Relaxed point defects in Hf3N4 (I-43d)

Each is one defect in a periodic cell, named by the atoms that it adds and removes. Nearby atoms may have rearranged, and its site needn't be the most stable one. Unless it was free, the lattice is the bulk crystal's, which may come from another functional.

N in place of one Hf atom (Hf23N33, charge +1), loosely relaxed in r2SCAN:
56
Lattice="-6.7079 -6.7079 0 -6.7079 0 -6.7079 0 -6.7079 -6.7079" pbc="T T T"
N -13.069 -12.969 -13.061
N -8.802 -7.961 -12.217
Hf -9.141 -9.977 -11.782
N -11.119 -11.603 -11.37
N -10.228 -12.545 -11.044
Hf -6.724 -5.136 -10.939
N -7.177 -9.672 -10.492
N -6.368 -7.19 -10.437
N -3.689 -6.757 -10.124
Hf -11.737 -9.103 -10.007
Hf -8.458 -7.614 -10.023
N -9.649 -9.659 -9.681
N -10.546 -7.148 -9.732
Hf -10.078 -11.565 -8.953
N -7.971 -12.169 -8.872
N -7.978 -5.46 -8.844
N -5.477 -4.566 -8.819
Hf -7.516 -10.066 -8.365
Hf -5.963 -6.687 -8.367
Hf -7.535 -3.365 -8.378
N -5.429 -8.727 -8.032
N -12.209 -8.787 -7.887
N -8.002 -7.973 -7.93
Hf -3.369 -8.503 -7.497
Hf -10.153 -8.327 -7.257
N -3.819 -6.36 -7.251
N -10.551 -6.241 -7.33
N -9.636 -10.55 -7.12
N -9.609 -3.837 -7.14
Hf -4.98 -11.111 -6.752
Hf -8.488 -5.898 -6.809
Hf -1.705 -5.933 -6.722
Hf -5.11 -4.183 -6.648
N -7.061 -10.542 -6.298
N -6.319 -6.274 -6.265
N -7.168 -3.791 -6.214
Hf -6.686 -8.452 -5.895
Hf -6.579 -1.58 -5.828
N -8.733 -8.075 -5.486
N -4.575 -2.261 -5.479
N -4.57 -8.927 -5.438
Hf -4.235 -6.733 -5.088
Hf -2.519 -3.37 -5.02
N -8.92 -5.529 -4.693
N -2.114 -5.492 -4.619
N -4.639 -4.677 -4.581
Hf -6.712 -5.053 -4.192
N -7.094 -9.695 -3.773
N -6.301 -7.18 -3.816
Hf -8.359 -7.616 -3.399
Hf -5.082 -2.491 -3.413
N -2.994 -2.818 -2.931
Hf -3.397 -5.06 -2.603
N -5.493 -4.585 -2.129
Hf -5.922 -6.712 -1.689
N -1.314 -1.268 -1.317

N in place of one Hf atom (Hf23N33, charge -1), loosely relaxed in r2SCAN:
56
Lattice="-6.7079 -6.7079 0 -6.7079 0 -6.7079 0 -6.7079 -6.7079" pbc="T T T"
N -13.064 -12.967 -13.063
N -8.794 -7.948 -12.202
Hf -9.156 -10.045 -11.76
N -11.276 -11.124 -11.24
Hf -6.656 -5.08 -10.924
N -7.154 -9.651 -10.493
N -6.382 -7.162 -10.429
Hf -11.746 -9.166 -10.104
Hf -8.45 -7.599 -10.045
N -3.836 -7.049 -10.01
N -10.521 -7.12 -9.72
N -9.602 -9.599 -9.642
Hf -10.079 -11.586 -9.259
N -7.983 -12.18 -8.866
N -7.998 -5.454 -8.773
N -5.484 -4.616 -8.817
Hf -7.543 -10.091 -8.358
Hf -7.54 -3.361 -8.351
Hf -6.045 -6.665 -8.339
N -5.446 -8.697 -8.048
N -12.175 -8.799 -7.947
N -7.983 -7.974 -7.926
Hf -3.399 -8.482 -7.459
Hf -10.137 -8.359 -7.33
N -10.562 -6.26 -7.305
N -3.816 -6.344 -7.277
N -9.615 -10.543 -7.174
N -9.63 -3.843 -7.103
Hf -1.728 -5.904 -6.76
Hf -8.527 -5.914 -6.665
Hf -5.055 -4.195 -6.699
Hf -4.961 -11.189 -6.617
N -7.068 -10.515 -6.312
N -6.322 -6.243 -6.263
N -7.11 -3.715 -6.27
Hf -6.669 -8.436 -5.954
Hf -6.575 -1.592 -5.812
N -4.583 -8.755 -5.498
N -8.734 -8.044 -5.506
N -4.558 -2.26 -5.492
Hf -4.188 -6.69 -5.072
Hf -2.531 -3.375 -5.021
N -2.095 -5.459 -4.616
N -8.719 -5.393 -4.617
N -4.594 -4.637 -4.608
N -10.467 -6.624 -4.394
Hf -6.69 -5.026 -4.19
N -7.145 -9.634 -3.778
N -6.266 -7.166 -3.804
Hf -8.268 -7.596 -3.441
Hf -5.091 -2.543 -3.375
N -2.982 -2.859 -2.917
Hf -3.379 -5.043 -2.549
N -5.49 -4.571 -2.137
Hf -5.875 -6.714 -1.691
N -1.333 -1.259 -1.326

N in place of one Hf atom (Hf23N33, charge -3), loosely relaxed in r2SCAN:
56
Lattice="-6.7079 -6.7079 0 -6.7079 0 -6.7079 0 -6.7079 -6.7079" pbc="T T T"
N -13.127 -12.925 -13.061
N -8.84 -7.926 -12.169
Hf -9.246 -10.045 -11.731
N -11.249 -11.159 -11.267
Hf -6.555 -5.097 -10.951
N -7.052 -9.551 -10.496
N -6.417 -7.079 -10.343
Hf -11.757 -9.203 -10.078
Hf -8.428 -7.529 -10.057
N -9.608 -9.574 -9.631
N -10.514 -7.116 -9.637
Hf -10.125 -11.776 -9.422
N -3.797 -7.137 -9.44
N -7.979 -12.127 -8.855
N -5.471 -4.606 -8.84
N -8.032 -5.432 -8.698
Hf -7.517 -10.045 -8.4
Hf -7.564 -3.369 -8.384
Hf -5.973 -6.646 -8.342
N -7.975 -7.954 -7.961
N -12.149 -8.801 -7.949
N -5.482 -8.743 -7.944
Hf -10.062 -8.353 -7.561
Hf -3.38 -8.321 -7.471
N -9.554 -10.496 -7.155
N -10.555 -6.268 -7.227
N -9.668 -3.767 -7.106
N -3.813 -6.236 -7.047
Hf -4.98 -11.122 -6.667
Hf -1.737 -5.754 -6.748
Hf -4.981 -4.256 -6.748
Hf -8.553 -5.914 -6.603
N -7.083 -10.479 -6.302
N -6.326 -6.236 -6.261
N -7.093 -3.717 -6.293
Hf -6.663 -8.373 -5.904
Hf -6.807 -1.603 -5.917
N -4.278 -2.508 -5.554
N -8.705 -7.989 -5.474
N -4.583 -8.736 -5.446
N -4.812 -1.375 -5.264
Hf -4.219 -6.682 -4.993
Hf -2.336 -3.367 -4.996
N -2.059 -5.451 -4.558
N -8.739 -5.366 -4.561
N -4.605 -4.609 -4.616
Hf -6.684 -4.952 -4.164
N -7.101 -9.687 -3.788
N -6.305 -7.134 -3.777
Hf -8.5 -7.483 -3.401
Hf -4.946 -2.208 -3.284
N -2.904 -2.898 -2.934
Hf -3.384 -4.996 -2.526
N -5.482 -4.595 -2.094
Hf -5.911 -6.714 -1.687
N -1.275 -1.242 -1.268

N in place of one Hf atom (Hf23N33, charge -5), loosely relaxed in r2SCAN:
56
Lattice="-6.7079 -6.7079 0 -6.7079 0 -6.7079 0 -6.7079 -6.7079" pbc="T T T"
N -13.088 -12.97 -13.088
N -8.752 -7.959 -12.202
Hf -9.162 -10.015 -11.804
N -11.315 -11.131 -11.336
Hf -6.616 -5.073 -10.99
N -7.06 -9.577 -10.503
N -6.387 -7.112 -10.441
Hf -11.717 -9.212 -10.106
Hf -8.432 -7.573 -10.083
Hf -10.171 -11.841 -9.665
N -9.612 -9.646 -9.701
N -10.494 -7.133 -9.681
N -4.001 -7.14 -9.165
N -8.052 -12.176 -8.916
N -5.461 -4.624 -8.863
N -8.021 -5.44 -8.761
Hf -7.56 -10.069 -8.438
Hf -6.024 -6.674 -8.352
Hf -7.542 -3.356 -8.396
N -12.158 -8.798 -8.005
N -8 -7.981 -7.991
N -5.543 -8.851 -7.924
Hf -3.414 -8.378 -7.466
Hf -10.132 -8.354 -7.396
N -10.549 -6.249 -7.273
N -9.583 -10.488 -7.121
N -9.653 -3.787 -7.149
N -3.781 -6.287 -6.968
Hf -1.743 -5.81 -6.762
Hf -4.993 -11.104 -6.728
Hf -8.534 -5.908 -6.664
Hf -4.97 -4.238 -6.739
N -7.112 -10.545 -6.318
N -6.341 -6.254 -6.294
N -7.064 -3.705 -6.349
Hf -6.664 -8.439 -5.973
Hf -6.599 -1.633 -5.902
N -4.563 -2.288 -5.598
N -4.585 -8.741 -5.472
N -8.677 -8.036 -5.547
Hf -2.47 -3.358 -5.053
Hf -4.246 -6.697 -5.003
N -8.659 -5.284 -4.696
N -2.068 -5.443 -4.594
N -4.584 -4.644 -4.616
Hf -6.655 -4.963 -4.184
N -3.706 -0.361 -3.856
N -7.116 -9.673 -3.803
N -6.303 -7.145 -3.817
Hf -4.923 -2.114 -3.482
Hf -8.432 -7.567 -3.431
N -2.949 -2.871 -2.96
Hf -3.404 -5.003 -2.572
N -5.517 -4.678 -2.123
Hf -5.933 -6.736 -1.724
N -1.28 -1.271 -1.299

N in place of one Hf atom (Hf23N33, charge -2, atomic moments summing to 0.8 μB), loosely relaxed in r2SCAN:
56
Lattice="-6.7079 -6.7079 0 -6.7079 0 -6.7079 0 -6.7079 -6.7079" pbc="T T T"
N -13.113 -12.925 -13.054
N -8.83 -7.924 -12.174
Hf -9.24 -10.052 -11.73
N -11.258 -11.162 -11.263
Hf -6.562 -5.104 -10.945
N -7.078 -9.562 -10.497
N -6.393 -7.115 -10.361
Hf -11.757 -9.202 -10.09
Hf -8.416 -7.532 -10.057
N -9.611 -9.577 -9.623
N -10.509 -7.118 -9.645
N -3.826 -7.179 -9.454
Hf -10.144 -11.801 -9.437
N -7.999 -12.135 -8.853
N -5.474 -4.616 -8.833
N -8.021 -5.444 -8.7
Hf -7.547 -10.065 -8.393
Hf -7.556 -3.371 -8.38
Hf -5.979 -6.644 -8.334
N -7.964 -7.951 -7.963
N -12.141 -8.809 -7.944
N -5.494 -8.763 -7.926
Hf -10.044 -8.361 -7.63
Hf -3.37 -8.339 -7.463
N -10.561 -6.27 -7.253
N -9.577 -10.475 -7.121
N -3.812 -6.244 -7.063
N -9.654 -3.786 -7.102
Hf -1.741 -5.757 -6.751
Hf -4.973 -11.124 -6.671
Hf -4.993 -4.245 -6.75
Hf -8.56 -5.94 -6.6
N -7.094 -10.49 -6.3
N -6.317 -6.226 -6.255
N -7.061 -3.684 -6.284
Hf -6.654 -8.379 -5.91
Hf -6.831 -1.58 -5.884
N -8.693 -7.986 -5.472
N -4.289 -2.329 -5.542
N -4.575 -8.732 -5.443
N -4.728 -1.211 -5.27
Hf -4.22 -6.669 -5
Hf -2.326 -3.373 -4.999
N -2.07 -5.459 -4.553
N -8.746 -5.373 -4.564
N -4.596 -4.57 -4.625
Hf -6.684 -4.97 -4.176
N -7.103 -9.695 -3.788
N -6.301 -7.136 -3.777
Hf -8.497 -7.501 -3.398
Hf -5.015 -2.316 -3.208
N -2.917 -2.899 -2.945
Hf -3.37 -5.001 -2.533
N -5.488 -4.58 -2.116
Hf -5.903 -6.72 -1.691
N -1.267 -1.252 -1.253

N in place of one Hf atom (Hf23N33, charge -4, atomic moments summing to 0.8 μB), loosely relaxed in r2SCAN:
56
Lattice="-6.7079 -6.7079 0 -6.7079 0 -6.7079 0 -6.7079 -6.7079" pbc="T T T"
N -13.136 -12.916 -13.064
N -8.835 -7.924 -12.163
Hf -9.235 -10.04 -11.733
N -11.249 -11.165 -11.265
Hf -6.554 -5.092 -10.958
N -7.06 -9.552 -10.492
N -6.444 -7.061 -10.334
Hf -11.75 -9.198 -10.067
Hf -8.441 -7.538 -10.037
N -9.611 -9.586 -9.636
N -10.514 -7.12 -9.648
N -3.799 -7.135 -9.451
Hf -10.123 -11.775 -9.414
N -7.976 -12.135 -8.862
N -5.466 -4.604 -8.824
N -8.042 -5.423 -8.693
Hf -7.519 -10.042 -8.402
Hf -7.564 -3.365 -8.374
Hf -5.975 -6.653 -8.349
N -5.477 -8.749 -7.959
N -12.154 -8.79 -7.948
N -7.989 -7.962 -7.946
Hf -10.085 -8.359 -7.458
Hf -3.388 -8.327 -7.486
N -10.549 -6.237 -7.254
N -9.536 -10.533 -7.172
N -3.814 -6.248 -7.053
N -9.661 -3.749 -7.106
Hf -1.742 -5.76 -6.753
Hf -4.977 -11.094 -6.673
Hf -4.971 -4.257 -6.724
Hf -8.556 -5.907 -6.61
N -7.079 -10.47 -6.298
N -6.33 -6.239 -6.269
N -7.081 -3.709 -6.286
Hf -6.661 -8.369 -5.906
Hf -6.78 -1.595 -5.892
N -4.246 -2.501 -5.596
N -8.696 -7.972 -5.473
N -4.594 -8.751 -5.447
N -4.816 -1.346 -5.251
Hf -4.206 -6.696 -4.995
Hf -2.339 -3.362 -5.006
N -8.735 -5.362 -4.566
N -2.057 -5.442 -4.566
N -4.617 -4.678 -4.596
Hf -6.671 -4.964 -4.155
N -7.1 -9.691 -3.778
N -6.314 -7.142 -3.772
Hf -8.496 -7.48 -3.402
Hf -4.939 -2.194 -3.36
N -2.907 -2.899 -2.947
Hf -3.398 -5.007 -2.537
N -5.494 -4.608 -2.088
Hf -5.914 -6.711 -1.678
N -1.281 -1.243 -1.274

Hf in place of one N atom (Hf25N31, charge +1), loosely relaxed in r2SCAN:
56
Lattice="-6.7079 -6.7079 0 -6.7079 0 -6.7079 0 -6.7079 -6.7079" pbc="T T T"
Hf -13.081 -12.35 -12.549
N -8.868 -8 -12.209
Hf -9.22 -10.064 -11.742
N -11.398 -11.396 -11.333
N -6.233 -7.073 -10.707
N -7.157 -9.61 -10.531
Hf -6.699 -4.849 -10.3
Hf -8.347 -7.51 -10.157
Hf -11.74 -9.111 -10.037
N -9.67 -9.652 -9.68
N -10.458 -7.141 -9.667
N -3.753 -7.212 -9.564
Hf -10.086 -11.72 -9.272
N -7.966 -12.2 -8.896
N -8.009 -5.464 -8.768
N -5.402 -4.638 -8.698
Hf -7.588 -10.08 -8.44
Hf -5.82 -6.805 -8.354
Hf -7.673 -3.288 -8.23
N -12.18 -8.819 -7.956
N -5.497 -8.794 -8.016
N -7.987 -7.937 -7.994
Hf -3.371 -8.406 -7.635
Hf -10.089 -8.395 -7.52
N -9.611 -10.506 -7.183
N -9.508 -3.828 -7.188
N -10.852 -6.252 -7.055
N -3.875 -6.323 -7.147
Hf -4.877 -10.608 -6.916
Hf -1.888 -6.064 -6.861
Hf -8.372 -5.899 -6.717
Hf -4.986 -4.207 -6.682
N -7.07 -10.451 -6.397
N -6.3 -6.298 -6.312
N -7.128 -3.855 -6.235
Hf -6.724 -8.413 -5.904
Hf -6.694 -1.764 -5.886
N -4.623 -8.84 -5.502
N -8.814 -7.961 -5.505
N -4.55 -2.167 -5.484
Hf -2.432 -3.429 -5.071
Hf -4.253 -6.769 -5.044
Hf -10.701 -6.809 -4.918
N -1.845 -5.47 -4.71
N -8.829 -5.493 -4.618
N -4.506 -4.661 -4.61
Hf -6.713 -5.037 -4.22
N -7.166 -9.547 -3.758
N -6.225 -7.127 -3.847
Hf -8.323 -7.571 -3.357
Hf -5.006 -2.59 -3.416
N -2.918 -2.958 -2.963
Hf -3.379 -5.043 -2.591
N -5.45 -4.529 -2.22
Hf -5.885 -6.688 -1.694
N -1.256 -1.25 -1.256

Hf in place of one N atom (Hf25N31, charge +3), loosely relaxed in r2SCAN:
56
Lattice="-6.7079 -6.7079 0 -6.7079 0 -6.7079 0 -6.7079 -6.7079" pbc="T T T"
Hf -13.157 -12.422 -12.4
N -8.776 -7.911 -12.252
Hf -9.167 -10.021 -11.768
N -11.483 -11.451 -11.407
N -6.245 -7.077 -10.656
N -7.156 -9.607 -10.541
Hf -6.746 -4.808 -10.249
Hf -8.347 -7.536 -10.133
Hf -11.741 -9.077 -10.044
N -9.663 -9.639 -9.707
N -10.463 -7.149 -9.662
N -3.756 -7.213 -9.587
Hf -10.101 -11.694 -9.371
N -7.982 -12.19 -8.904
N -8.013 -5.464 -8.739
N -5.401 -4.637 -8.724
Hf -7.553 -10.095 -8.442
Hf -5.825 -6.812 -8.359
Hf -7.668 -3.262 -8.236
N -5.475 -8.83 -8.001
N -7.958 -7.963 -7.982
N -12.192 -8.827 -7.949
Hf -3.377 -8.389 -7.623
Hf -10.08 -8.418 -7.534
N -9.602 -10.53 -7.184
N -3.912 -6.317 -7.174
N -9.517 -3.783 -7.181
N -10.771 -6.261 -7.094
Hf -4.884 -10.675 -6.901
Hf -1.986 -5.956 -6.916
Hf -8.384 -5.915 -6.706
Hf -4.977 -4.24 -6.7
N -7.047 -10.528 -6.363
N -6.299 -6.298 -6.298
N -7.109 -3.833 -6.24
Hf -6.72 -8.423 -5.913
Hf -6.647 -1.82 -5.923
N -4.574 -8.841 -5.519
N -8.801 -7.955 -5.505
N -4.533 -2.185 -5.486
Hf -4.257 -6.754 -5.022
Hf -2.454 -3.4 -5.047
Hf -10.709 -6.844 -4.949
N -1.87 -5.462 -4.707
N -8.862 -5.45 -4.631
N -4.515 -4.657 -4.597
Hf -6.713 -5.045 -4.22
N -7.16 -9.524 -3.755
N -6.215 -7.117 -3.826
Hf -8.324 -7.564 -3.353
Hf -5.005 -2.597 -3.4
N -2.905 -2.957 -2.948
Hf -3.375 -5.057 -2.573
N -5.467 -4.544 -2.2
Hf -5.881 -6.675 -1.658
N -1.252 -1.222 -1.258

Hf in place of one N atom (Hf25N31, charge +5), loosely relaxed in r2SCAN:
56
Lattice="-6.7079 -6.7079 0 -6.7079 0 -6.7079 0 -6.7079 -6.7079" pbc="T T T"
Hf -6.52 -5.896 -12.374
N -8.749 -7.89 -12.262
Hf -9.169 -10.026 -11.764
N -11.409 -11.389 -11.323
N -6.239 -7.055 -10.665
N -7.133 -9.602 -10.539
Hf -6.689 -4.752 -10.315
Hf -11.7 -9.074 -10.053
Hf -8.366 -7.527 -10.096
N -9.628 -9.608 -9.688
N -3.803 -7.218 -9.594
N -10.474 -7.121 -9.581
Hf -10.116 -11.664 -9.366
N -7.962 -12.189 -8.916
N -7.974 -5.476 -8.758
N -5.429 -4.587 -8.72
Hf -7.514 -10.085 -8.438
Hf -5.826 -6.805 -8.384
Hf -7.61 -3.277 -8.284
N -12.24 -8.814 -7.958
N -5.482 -8.848 -7.972
N -7.941 -7.96 -7.951
Hf -3.356 -8.403 -7.635
Hf -10.105 -8.45 -7.506
N -9.606 -10.523 -7.201
N -3.924 -6.322 -7.202
N -9.56 -3.813 -7.204
Hf -2.007 -5.938 -6.951
N -11.333 -6.276 -6.856
Hf -4.864 -10.724 -6.816
Hf -8.253 -5.948 -6.71
Hf -4.971 -4.266 -6.692
N -7.024 -10.631 -6.33
N -6.259 -6.28 -6.285
N -7.116 -3.836 -6.259
Hf -6.632 -1.88 -5.96
Hf -6.68 -8.44 -5.905
N -8.808 -7.909 -5.551
N -4.537 -8.839 -5.522
N -4.515 -2.186 -5.498
Hf -2.452 -3.405 -5.059
Hf -4.224 -6.748 -5.017
Hf -10.625 -6.778 -4.932
N -1.911 -5.467 -4.672
N -8.834 -5.456 -4.641
N -4.498 -4.651 -4.594
Hf -6.691 -5.019 -4.207
N -6.2 -7.142 -3.871
N -7.162 -9.492 -3.805
Hf -8.316 -7.574 -3.381
Hf -4.994 -2.559 -3.415
N -2.879 -2.926 -2.969
Hf -3.353 -5.005 -2.636
N -5.438 -4.558 -2.194
Hf -5.963 -6.682 -1.745
N -1.282 -1.222 -1.297

Hf in place of one N atom (Hf25N31, charge +7), loosely relaxed in r2SCAN:
56
Lattice="-6.7079 -6.7079 0 -6.7079 0 -6.7079 0 -6.7079 -6.7079" pbc="T T T"
Hf -12.62 -12.574 -12.572
N -8.854 -7.911 -12.242
Hf -9.219 -10.055 -11.752
N -11.458 -11.456 -11.424
N -6.324 -7.015 -10.862
N -7.171 -9.589 -10.518
Hf -6.931 -4.857 -10.486
Hf -11.734 -9.225 -10.061
Hf -8.405 -7.565 -10.123
N -9.667 -9.667 -9.682
N -10.515 -7.163 -9.591
N -3.8 -7.204 -9.549
Hf -10.058 -11.737 -9.252
N -7.929 -12.23 -8.868
N -5.497 -4.575 -8.856
N -7.961 -5.472 -8.762
Hf -7.571 -10.108 -8.419
Hf -5.883 -6.719 -8.375
Hf -7.569 -3.296 -8.279
N -5.499 -8.766 -7.97
N -7.963 -7.953 -7.963
N -12.23 -8.864 -7.947
Hf -10.125 -8.41 -7.563
Hf -3.286 -8.279 -7.597
N -9.592 -10.513 -7.177
N -3.876 -6.231 -7.176
N -9.539 -3.81 -7.2
Hf -4.86 -10.506 -6.957
N -10.944 -6.312 -7.004
Hf -8.355 -5.904 -6.718
Hf -1.913 -5.867 -6.725
Hf -4.977 -4.24 -6.728
N -7.01 -10.852 -6.33
N -6.296 -6.279 -6.298
N -7.151 -3.848 -6.224
Hf -6.702 -8.384 -5.901
Hf -6.7 -1.89 -5.887
N -4.581 -8.857 -5.513
N -8.762 -7.951 -5.495
N -4.532 -2.175 -5.478
Hf -4.238 -6.728 -4.995
Hf -2.575 -3.342 -5.031
Hf -10.499 -6.934 -4.866
N -8.86 -5.482 -4.597
N -4.572 -4.584 -4.593
N -2.166 -5.462 -4.545
Hf -6.714 -4.985 -4.251
N -6.214 -7.159 -3.884
N -7.199 -9.537 -3.817
Hf -5.026 -2.579 -3.354
Hf -8.27 -7.587 -3.313
N -2.868 -2.862 -2.884
Hf -3.339 -5.011 -2.61
N -5.454 -4.531 -2.204
Hf -5.873 -6.696 -1.906
N -1.131 -1.136 -1.143

Hf in place of one N atom (Hf25N31, charge -1), loosely relaxed in r2SCAN:
56
Lattice="-6.7079 -6.7079 0 -6.7079 0 -6.7079 0 -6.7079 -6.7079" pbc="T T T"
Hf -12.571 -12.948 -12.538
N -8.915 -8.018 -12.174
Hf -9.306 -10.126 -11.707
N -11.277 -11.347 -11.345
Hf -6.85 -4.865 -10.637
N -7.173 -9.622 -10.517
N -6.354 -7.051 -10.496
Hf -11.712 -9.213 -10.073
Hf -8.419 -7.557 -10.111
N -9.661 -9.651 -9.643
N -10.516 -7.153 -9.637
N -3.762 -7.177 -9.502
Hf -10.047 -11.733 -9.082
N -7.946 -12.192 -8.852
N -7.995 -5.489 -8.806
N -5.515 -4.589 -8.835
Hf -7.523 -10.082 -8.384
Hf -5.933 -6.74 -8.425
Hf -7.569 -3.341 -8.399
N -12.2 -8.832 -7.991
N -5.526 -8.8 -7.98
N -7.987 -7.981 -7.973
Hf -3.357 -8.347 -7.615
Hf -10.135 -8.332 -7.513
N -9.671 -10.434 -7.159
N -9.522 -3.774 -7.213
N -10.67 -6.218 -7.112
N -3.83 -6.215 -7.136
Hf -4.903 -10.673 -6.849
Hf -8.374 -5.809 -6.783
Hf -5.031 -4.239 -6.773
Hf -1.651 -5.968 -6.722
N -7.059 -10.866 -6.281
N -6.303 -6.296 -6.31
N -7.139 -3.894 -6.316
Hf -6.877 -1.889 -5.977
Hf -6.714 -8.357 -5.853
N -4.627 -8.828 -5.503
N -8.789 -8.015 -5.495
N -4.695 -1.889 -5.478
Hf -4.182 -6.705 -5.069
Hf -2.573 -3.382 -5.061
Hf -10.393 -6.728 -4.796
N -4.59 -4.526 -4.681
N -8.708 -5.457 -4.624
N -2.174 -5.471 -4.54
Hf -6.687 -4.979 -4.236
N -6.222 -7.12 -3.875
N -7.176 -9.488 -3.84
Hf -5.059 -2.483 -3.413
Hf -8.264 -7.575 -3.33
N -2.967 -2.93 -2.981
Hf -3.367 -5.021 -2.589
N -5.46 -4.536 -2.205
Hf -5.861 -6.695 -1.825
N -1.269 -1.274 -1.259

Hf in place of one N atom (Hf25N31, charge -3), loosely relaxed in r2SCAN:
56
Lattice="-6.7079 -6.7079 0 -6.7079 0 -6.7079 0 -6.7079 -6.7079" pbc="T T T"
Hf -12.685 -12.657 -12.567
N -8.877 -7.999 -12.15
Hf -9.234 -10.099 -11.711
N -11.266 -11.289 -11.232
N -6.269 -7.068 -10.624
N -7.169 -9.618 -10.487
Hf -6.843 -4.815 -10.506
Hf -8.379 -7.539 -10.099
Hf -11.7 -9.151 -10.039
N -9.631 -9.634 -9.623
N -10.469 -7.166 -9.621
N -3.761 -7.17 -9.481
Hf -10.089 -11.716 -9.137
N -7.967 -12.152 -8.865
N -7.996 -5.51 -8.773
N -5.502 -4.59 -8.745
Hf -7.585 -10.071 -8.389
Hf -5.863 -6.761 -8.425
Hf -7.563 -3.336 -8.322
N -12.169 -8.838 -7.972
N -5.492 -8.778 -7.999
N -7.98 -7.966 -7.955
Hf -3.325 -8.327 -7.59
Hf -10.117 -8.346 -7.497
N -9.638 -10.463 -7.161
N -9.493 -3.787 -7.186
N -10.682 -6.251 -7.08
N -3.86 -6.234 -7.119
Hf -4.868 -10.603 -6.932
Hf -8.371 -5.88 -6.748
Hf -1.733 -5.902 -6.75
Hf -5.031 -4.239 -6.702
N -7.066 -10.676 -6.319
N -6.304 -6.342 -6.306
N -7.111 -3.892 -6.226
Hf -6.794 -1.778 -5.935
Hf -6.717 -8.402 -5.828
N -4.604 -8.813 -5.491
N -8.787 -7.984 -5.501
N -4.562 -2.111 -5.443
Hf -4.18 -6.713 -5.049
Hf -2.574 -3.348 -5.049
Hf -10.524 -6.785 -4.812
N -8.759 -5.493 -4.613
N -4.576 -4.599 -4.616
N -2.134 -5.44 -4.532
Hf -6.702 -5.029 -4.217
N -7.16 -9.458 -3.819
N -6.211 -7.085 -3.836
Hf -5.046 -2.584 -3.373
Hf -8.278 -7.574 -3.322
N -2.921 -2.927 -2.948
Hf -3.348 -5.036 -2.597
N -5.423 -4.508 -2.214
Hf -5.875 -6.696 -1.715
N -1.244 -1.228 -1.225

Hf in place of one N atom (Hf25N31, charge +2, atomic moments summing to 0.9 μB), loosely relaxed in r2SCAN:
56
Lattice="-6.7079 -6.7079 0 -6.7079 0 -6.7079 0 -6.7079 -6.7079" pbc="T T T"
Hf -13.075 -12.377 -12.506
N -8.845 -7.97 -12.223
Hf -9.202 -10.049 -11.753
N -11.422 -11.405 -11.347
N -6.24 -7.069 -10.699
N -7.159 -9.608 -10.535
Hf -6.726 -4.834 -10.28
Hf -8.351 -7.527 -10.15
Hf -11.74 -9.114 -10.044
N -9.663 -9.645 -9.686
N -10.464 -7.143 -9.661
N -3.755 -7.212 -9.571
Hf -10.097 -11.705 -9.315
N -7.968 -12.2 -8.887
N -8.013 -5.468 -8.754
N -5.404 -4.636 -8.706
Hf -7.572 -10.087 -8.441
Hf -5.825 -6.805 -8.35
Hf -7.666 -3.282 -8.237
N -12.186 -8.82 -7.955
N -5.488 -8.809 -8.015
N -7.973 -7.949 -7.984
Hf -3.373 -8.395 -7.629
Hf -10.086 -8.408 -7.522
N -9.605 -10.52 -7.181
N -3.894 -6.321 -7.157
N -9.51 -3.81 -7.188
N -10.824 -6.254 -7.062
Hf -4.876 -10.63 -6.919
Hf -1.941 -6.014 -6.878
Hf -8.376 -5.906 -6.713
Hf -4.984 -4.218 -6.688
N -7.052 -10.491 -6.382
N -6.302 -6.296 -6.303
N -7.12 -3.836 -6.234
Hf -6.726 -8.418 -5.906
Hf -6.681 -1.777 -5.912
N -4.608 -8.842 -5.512
N -8.808 -7.959 -5.502
N -4.545 -2.172 -5.488
Hf -2.444 -3.414 -5.057
Hf -4.261 -6.769 -5.031
Hf -10.697 -6.825 -4.927
N -1.85 -5.466 -4.715
N -8.838 -5.479 -4.618
N -4.509 -4.659 -4.607
Hf -6.716 -5.036 -4.222
N -7.164 -9.54 -3.757
N -6.223 -7.126 -3.838
Hf -8.324 -7.568 -3.352
Hf -5.008 -2.589 -3.412
N -2.914 -2.957 -2.959
Hf -3.373 -5.047 -2.586
N -5.458 -4.537 -2.214
Hf -5.875 -6.683 -1.691
N -1.256 -1.245 -1.252

Hf in place of one N atom (Hf25N31, charge +4, atomic moments summing to 0.8 μB), loosely relaxed in r2SCAN:
56
Lattice="-6.7079 -6.7079 0 -6.7079 0 -6.7079 0 -6.7079 -6.7079" pbc="T T T"
Hf -13.163 -12.514 -12.402
N -8.774 -7.903 -12.262
Hf -9.173 -10.026 -11.768
N -11.463 -11.432 -11.375
N -6.246 -7.067 -10.666
N -7.152 -9.601 -10.541
Hf -6.725 -4.778 -10.282
Hf -8.354 -7.533 -10.124
Hf -11.718 -9.084 -10.05
N -9.649 -9.631 -9.698
N -3.775 -7.219 -9.583
N -10.474 -7.141 -9.633
Hf -10.112 -11.687 -9.363
N -7.971 -12.192 -8.906
N -7.996 -5.477 -8.747
N -5.419 -4.606 -8.727
Hf -7.541 -10.088 -8.435
Hf -5.841 -6.802 -8.368
Hf -7.64 -3.274 -8.263
N -5.48 -8.835 -7.982
N -7.956 -7.958 -7.965
N -12.216 -8.819 -7.948
Hf -3.373 -8.397 -7.625
Hf -10.096 -8.415 -7.512
N -9.603 -10.526 -7.191
N -3.914 -6.313 -7.188
N -9.528 -3.79 -7.194
N -10.939 -6.262 -7.029
Hf -4.871 -10.705 -6.859
Hf -1.987 -5.946 -6.921
Hf -8.334 -5.933 -6.705
Hf -4.973 -4.247 -6.702
N -7.039 -10.582 -6.34
N -6.288 -6.287 -6.288
N -7.117 -3.833 -6.246
Hf -6.705 -8.431 -5.907
Hf -6.647 -1.848 -5.948
N -4.56 -8.844 -5.518
N -8.801 -7.938 -5.517
N -4.531 -2.179 -5.491
Hf -2.456 -3.402 -5.05
Hf -4.247 -6.752 -5.021
Hf -10.666 -6.815 -4.946
N -1.881 -5.469 -4.69
N -8.855 -5.454 -4.631
N -4.507 -4.651 -4.595
Hf -6.71 -5.029 -4.213
N -7.163 -9.507 -3.778
N -6.213 -7.13 -3.842
Hf -8.323 -7.567 -3.361
Hf -5.001 -2.576 -3.399
N -2.893 -2.948 -2.954
Hf -3.374 -5.032 -2.588
N -5.467 -4.548 -2.199
Hf -5.892 -6.677 -1.712
N -1.263 -1.224 -1.272
